Relaxed crystal structures

Th2W2O7 (Fd-3m), relaxed in r2SCAN+U:
{"group": "Fd-3m", "origin": 2, "cell": {"a": 10.65}, "sites": [["W", "16c", 0, 0, 0], ["Th", "16d", 0.5, 0.5, 0.5], ["O", "48f", 0.3532, 0.125, 0.125], ["O", "8b", 0.375, 0.375, 0.375]]}

Th2W2O7 (Fd-3m), relaxed in r2SCAN:
{"group": "Fd-3m", "origin": 2, "cell": {"a": 10.605}, "sites": [["W", "16c", 0, 0, 0], ["Th", "16d", 0.5, 0.5, 0.5], ["O", "48f", 0.3525, 0.125, 0.125], ["O", "8b", 0.375, 0.375, 0.375]]}

Mn3WO6 (Pa-3), relaxed in r2SCAN+U:
{"group": "Pa-3", "cell": {"a": 10.137}, "sites": [["W", "8c", 0.12, 0.12, 0.12], ["Mn", "24d", 0.4072, 0.2524, 0.1309], ["O", "24d", 0.1888, 0.0637, 0.9615], ["O", "24d", 0.2998, 0.0904, 0.2075]]}

Fe3WO6 (Pa-3), relaxed in r2SCAN+U:
{"group": "Pa-3", "cell": {"a": 10.032}, "sites": [["W", "8c", 0.1139, 0.1139, 0.1139], ["Fe", "24d", 0.404, 0.2445, 0.1377], ["O", "24d", 0.1859, 0.0553, 0.9594], ["O", "24d", 0.2973, 0.0868, 0.2113]]}
